Relaxed surfaces of BiSe (R-3m)

Miller indices refer to the conventional cell with roughly a = 4.1 Å, c = 120.8 Å. A slab's termination, or an adsorbate's site, needn't be the most stable one. Unless it was free, the lattice is the bulk crystal's, which may come from another functional.

A (0001) slab (10 Bi and 10 Se atoms), relaxed in RPBE with the first 16 atoms held:
20
Lattice="4.1327 0 0 -2.0664 3.579 0 0 0 52.1756" pbc="T T F"
Se 0 2.386 10.763
Bi 0 0 12.812
Bi 2.066 1.193 14.885
Se 0 2.386 17.566
Bi 0 0 19.191
Se 2.066 1.193 21.143
Bi 0 2.386 23.094
Se 0 0 24.719
Bi 2.066 1.193 27.4
Bi 0 2.386 29.473
Se 0 0 31.522
Bi 2.066 1.193 33.445
Se 0 2.386 35.055
Se 0 0 37.848
Bi 2.066 1.193 39.437
Se 0 2.386 41.397
Se 0 0 7.154
Bi 2.066 1.193 8.779
Bi 0 0 43.411
Se 2.066 1.193 45.019

A (0001) slab with O added as an adsorbate (30 Bi, 1 O and 30 Se atoms), relaxed in RPBE with the first 54 atoms held:
61
Lattice="0 7.1581 0 -6.1991 3.579 0 0 0 52.1756" pbc="T T F"
Se -2.066 1.193 5.907
Se -4.133 4.772 5.907
Se 0 4.772 5.907
Bi 0 0 7.515
Bi -2.066 3.579 7.515
Bi -4.133 7.158 7.515
Se -4.133 2.386 9.529
Se 0 2.386 9.529
Se -2.066 5.965 9.529
Bi -2.066 1.193 11.488
Bi -4.133 4.772 11.488
Bi 0 4.772 11.488
Se 0 0 13.078
Se -2.066 3.579 13.078
Se -4.133 7.158 13.078
Se -4.133 2.386 15.87
Se 0 2.386 15.87
Se -2.066 5.965 15.87
Bi -2.066 1.193 17.48
Bi -4.133 4.772 17.48
Bi 0 4.772 17.48
Se 0 0 19.403
Se -2.066 3.579 19.403
Se -4.133 7.158 19.403
Bi -4.133 2.386 21.453
Bi 0 2.386 21.453
Bi -2.066 5.965 21.453
Bi -2.066 1.193 23.526
Bi -4.133 4.772 23.526
Bi 0 4.772 23.526
Se 0 0 26.206
Se -2.066 3.579 26.206
Se -4.133 7.158 26.206
Bi -4.133 2.386 27.831
Bi 0 2.386 27.831
Bi -2.066 5.965 27.831
Se -2.066 1.193 29.783
Se -4.133 4.772 29.783
Se 0 4.772 29.783
Bi 0 0 31.735
Bi -2.066 3.579 31.735
Bi -4.133 7.158 31.735
Se -4.133 2.386 33.36
Se 0 2.386 33.36
Se -2.066 5.965 33.36
Bi -2.066 1.193 36.04
Bi -4.133 4.772 36.04
Bi 0 4.772 36.04
Bi 0 0 38.113
Bi -2.066 3.579 38.113
Bi -4.133 7.158 38.113
Se -4.133 2.386 40.163
Se 0 2.386 40.163
Se -2.066 5.965 40.163
Bi -2.044 8.296 42.088
Bi -6.14 8.359 42.088
Bi -4.221 4.823 42.303
Se -0.091 7.129 43.77
Se -4.153 7.252 43.77
Se -1.53 3.269 44.065
O -3.069 4.158 44.128

A (0001) slab with O added as an adsorbate (30 Bi, 1 O and 30 Se atoms), relaxed in RPBE with the first 54 atoms held:
61
Lattice="0 7.1581 0 -6.1991 3.579 0 0 0 52.1756" pbc="T T F"
Se 0 0 5.904
Se -2.066 3.579 5.904
Se -4.133 7.158 5.904
Bi -2.066 1.193 7.529
Bi -4.133 4.772 7.529
Bi 0 4.772 7.529
Se -4.133 2.386 9.513
Se 0 2.386 9.513
Se -2.066 5.965 9.513
Bi 0 0 11.562
Bi -2.066 3.579 11.562
Bi -4.133 7.158 11.562
Bi -2.066 1.193 13.635
Bi -4.133 4.772 13.635
Bi 0 4.772 13.635
Se -4.133 2.386 16.316
Se 0 2.386 16.316
Se -2.066 5.965 16.316
Bi 0 0 17.941
Bi -2.066 3.579 17.941
Bi -4.133 7.158 17.941
Se -2.066 1.193 19.893
Se -4.133 4.772 19.893
Se 0 4.772 19.893
Bi -4.133 2.386 21.844
Bi 0 2.386 21.844
Bi -2.066 5.965 21.844
Se 0 0 23.469
Se -2.066 3.579 23.469
Se -4.133 7.158 23.469
Bi -2.066 1.193 26.15
Bi -4.133 4.772 26.15
Bi 0 4.772 26.15
Bi -4.133 2.386 28.223
Bi 0 2.386 28.223
Bi -2.066 5.965 28.223
Se 0 0 30.272
Se -2.066 3.579 30.272
Se -4.133 7.158 30.272
Bi -2.066 1.193 32.195
Bi -4.133 4.772 32.195
Bi 0 4.772 32.195
Se -4.133 2.386 33.805
Se 0 2.386 33.805
Se -2.066 5.965 33.805
Se 0 0 36.598
Se -2.066 3.579 36.598
Se -4.133 7.158 36.598
Bi -2.066 1.193 38.187
Bi -4.133 4.772 38.187
Bi 0 4.772 38.187
Se -4.133 2.386 40.147
Se 0 2.386 40.147
Se -2.066 5.965 40.147
Bi -2.041 3.55 42.103
Bi -0.025 7.129 42.103
Bi -4.133 7.243 42.32
Se -2.004 1.266 43.766
Se -0.062 4.845 43.766
Se -4.133 4.165 44.065
O -4.133 5.953 44.137

A (0001) slab with O added as an adsorbate (30 Bi, 1 O and 30 Se atoms), relaxed in RPBE with the first 54 atoms held:
61
Lattice="0 7.1581 0 -6.1991 3.579 0 0 0 52.1756" pbc="T T F"
Se -2.066 1.193 5.907
Se -4.133 4.772 5.907
Se 0 4.772 5.907
Bi 0 0 7.515
Bi -2.066 3.579 7.515
Bi -4.133 7.158 7.515
Se -4.133 2.386 9.529
Se 0 2.386 9.529
Se -2.066 5.965 9.529
Bi -2.066 1.193 11.488
Bi -4.133 4.772 11.488
Bi 0 4.772 11.488
Se 0 0 13.078
Se -2.066 3.579 13.078
Se -4.133 7.158 13.078
Se -4.133 2.386 15.87
Se 0 2.386 15.87
Se -2.066 5.965 15.87
Bi -2.066 1.193 17.48
Bi -4.133 4.772 17.48
Bi 0 4.772 17.48
Se 0 0 19.403
Se -2.066 3.579 19.403
Se -4.133 7.158 19.403
Bi -4.133 2.386 21.453
Bi 0 2.386 21.453
Bi -2.066 5.965 21.453
Bi -2.066 1.193 23.526
Bi -4.133 4.772 23.526
Bi 0 4.772 23.526
Se 0 0 26.206
Se -2.066 3.579 26.206
Se -4.133 7.158 26.206
Bi -4.133 2.386 27.831
Bi 0 2.386 27.831
Bi -2.066 5.965 27.831
Se -2.066 1.193 29.783
Se -4.133 4.772 29.783
Se 0 4.772 29.783
Bi 0 0 31.735
Bi -2.066 3.579 31.735
Bi -4.133 7.158 31.735
Se -4.133 2.386 33.36
Se 0 2.386 33.36
Se -2.066 5.965 33.36
Bi -2.066 1.193 36.04
Bi -4.133 4.772 36.04
Bi 0 4.772 36.04
Bi 0 0 38.113
Bi -2.066 3.579 38.113
Bi -4.133 7.158 38.113
Se -4.133 2.386 40.163
Se 0 2.386 40.163
Se -2.066 5.965 40.163
Bi -2.195 1.269 42.129
Bi -4.005 4.846 42.126
Bi -6.198 8.202 42.129
Se -6.194 3.582 43.752
Se -2.065 3.581 43.805
Se -4.131 7.158 43.805
O -6.163 3.6 45.429

A (0001) slab (30 Bi and 30 Se atoms), relaxed in RPBE with the first 54 atoms held:
60
Lattice="0 7.1581 0 -6.1991 3.579 0 0 0 52.1756" pbc="T T F"
Se -2.066 1.193 5.907
Se -4.133 4.772 5.907
Se 0 4.772 5.907
Bi 0 0 7.515
Bi -2.066 3.579 7.515
Bi -4.133 7.158 7.515
Se -4.133 2.386 9.529
Se 0 2.386 9.529
Se -2.066 5.965 9.529
Bi -2.066 1.193 11.488
Bi -4.133 4.772 11.488
Bi 0 4.772 11.488
Se 0 0 13.078
Se -2.066 3.579 13.078
Se -4.133 7.158 13.078
Se -4.133 2.386 15.87
Se 0 2.386 15.87
Se -2.066 5.965 15.87
Bi -2.066 1.193 17.48
Bi -4.133 4.772 17.48
Bi 0 4.772 17.48
Se 0 0 19.403
Se -2.066 3.579 19.403
Se -4.133 7.158 19.403
Bi -4.133 2.386 21.453
Bi 0 2.386 21.453
Bi -2.066 5.965 21.453
Bi -2.066 1.193 23.526
Bi -4.133 4.772 23.526
Bi 0 4.772 23.526
Se 0 0 26.206
Se -2.066 3.579 26.206
Se -4.133 7.158 26.206
Bi -4.133 2.386 27.831
Bi 0 2.386 27.831
Bi -2.066 5.965 27.831
Se -2.066 1.193 29.783
Se -4.133 4.772 29.783
Se 0 4.772 29.783
Bi 0 0 31.735
Bi -2.066 3.579 31.735
Bi -4.133 7.158 31.735
Se -4.133 2.386 33.36
Se 0 2.386 33.36
Se -2.066 5.965 33.36
Bi -2.066 1.193 36.04
Bi -4.133 4.772 36.04
Bi 0 4.772 36.04
Bi 0 0 38.113
Bi -2.066 3.579 38.113
Bi -4.133 7.158 38.113
Se -4.133 2.386 40.163
Se 0 2.386 40.163
Se -2.066 5.965 40.163
Bi -2.061 1.189 42.168
Bi -4.131 4.771 42.175
Bi -6.193 8.348 42.168
Se -0.001 0 43.788
Se -2.069 3.58 43.784
Se -4.133 7.159 43.788
